Relaxed structures: Ag2CdSnTe4

A uniaxial stress strained Ag2CdSnTe4 along [001]. Positive strain is tensile. The atoms and the rest of the lattice relaxed, so that the only stress is the imposed one.

Ag2CdSnTe4 (I-42m), relaxed in PBEsol (VASP):
{"group": "I-42m", "cell": {"a": 6.409, "c": 12.79}, "sites": [["Ag", "4d", 0, 0.5, 0.25], ["Cd", "2a", 0, 0, 0], ["Sn", "2b", 0, 0, 0.5], ["Te", "8i", 0.2472, 0.2472, 0.369]]}

Ag2CdSnTe4 (I-42m), -2% uniaxial strain along [001], relaxed in r2SCAN (VASP):
{"group": "I-42m", "cell": {"a": 6.507, "c": 12.77}, "sites": [["Ag", "4d", 0, 0.5, 0.25], ["Cd", "2a", 0, 0, 0], ["Sn", "2b", 0, 0, 0.5], ["Te", "8i", 0.245, 0.245, 0.3707]]}

Ag2CdSnTe4 (I-42m), -2% uniaxial strain along [001], relaxed in PBEsol (VASP):
{"group": "I-42m", "cell": {"a": 6.463, "c": 12.533}, "sites": [["Ag", "4d", 0, 0.5, 0.25], ["Cd", "2a", 0, 0, 0], ["Sn", "2b", 0, 0, 0.5], ["Te", "8i", 0.2471, 0.2471, 0.3684]]}

Ag2CdSnTe4 (I-42m), -1% uniaxial strain along [001], relaxed in r2SCAN (VASP):
{"group": "I-42m", "cell": {"a": 6.48, "c": 12.901}, "sites": [["Ag", "4d", 0, 0.5, 0.25], ["Cd", "2a", 0, 0, 0], ["Sn", "2b", 0, 0, 0.5], ["Te", "8i", 0.2451, 0.2451, 0.3711]]}

Ag2CdSnTe4 (I-42m), -1% uniaxial strain along [001], relaxed in PBEsol (VASP):
{"group": "I-42m", "cell": {"a": 6.436, "c": 12.661}, "sites": [["Ag", "4d", 0, 0.5, 0.25], ["Cd", "2b", 0, 0, 0.5], ["Sn", "2a", 0, 0, 0], ["Te", "8i", 0.2472, 0.2472, 0.8687]]}

Ag2CdSnTe4 (I-42m), +1% uniaxial strain along [001], relaxed in r2SCAN (VASP):
{"group": "I-42m", "cell": {"a": 6.428, "c": 13.161}, "sites": [["Ag", "4d", 0, 0.5, 0.25], ["Cd", "2a", 0, 0, 0], ["Sn", "2b", 0, 0, 0.5], ["Te", "8i", 0.2453, 0.2453, 0.3717]]}

Ag2CdSnTe4 (I-42m), +1% uniaxial strain along [001], relaxed in PBEsol (VASP):
{"group": "I-42m", "cell": {"a": 6.383, "c": 12.917}, "sites": [["Ag", "4d", 0, 0.5, 0.25], ["Cd", "2a", 0, 0, 0], ["Sn", "2b", 0, 0, 0.5], ["Te", "8i", 0.2473, 0.2473, 0.3693]]}

Ag2CdSnTe4 (I-42m), +2% uniaxial strain along [001], relaxed in r2SCAN (VASP):
{"group": "I-42m", "cell": {"a": 6.403, "c": 13.291}, "sites": [["Ag", "4d", 0, 0.5, 0.25], ["Cd", "2a", 0, 0, 0], ["Sn", "2b", 0, 0, 0.5], ["Te", "8i", 0.2454, 0.2454, 0.372]]}

Ag2CdSnTe4 (I-42m), +2% uniaxial strain along [001], relaxed in PBEsol (VASP):
{"group": "I-42m", "cell": {"a": 6.357, "c": 13.045}, "sites": [["Ag", "4d", 0, 0.5, 0.25], ["Cd", "2a", 0, 0, 0], ["Sn", "2b", 0, 0, 0.5], ["Te", "8i", 0.2474, 0.2474, 0.3696]]}

Ag2CdSnTe4 (I-42m), +2% uniaxial strain along [001], other dimensions held, relaxed in r2SCAN (VASP):
{"group": "I-42m", "cell": {"a": 6.454, "c": 13.291}, "sites": [["Ag", "4d", 0, 0.5, 0.25], ["Cd", "2a", 0, 0, 0], ["Sn", "2b", 0, 0, 0.5], ["Te", "8i", 0.245, 0.245, 0.3721]]}

Ag2CdSnTe4 (I-42m), +2% uniaxial strain along [001], other dimensions held, relaxed in PBEsol (VASP):
{"group": "I-42m", "cell": {"a": 6.409, "c": 13.045}, "sites": [["Ag", "4d", 0, 0.5, 0.25], ["Cd", "2b", 0, 0, 0.5], ["Sn", "2a", 0, 0, 0], ["Te", "8i", 0.247, 0.247, 0.8696]]}
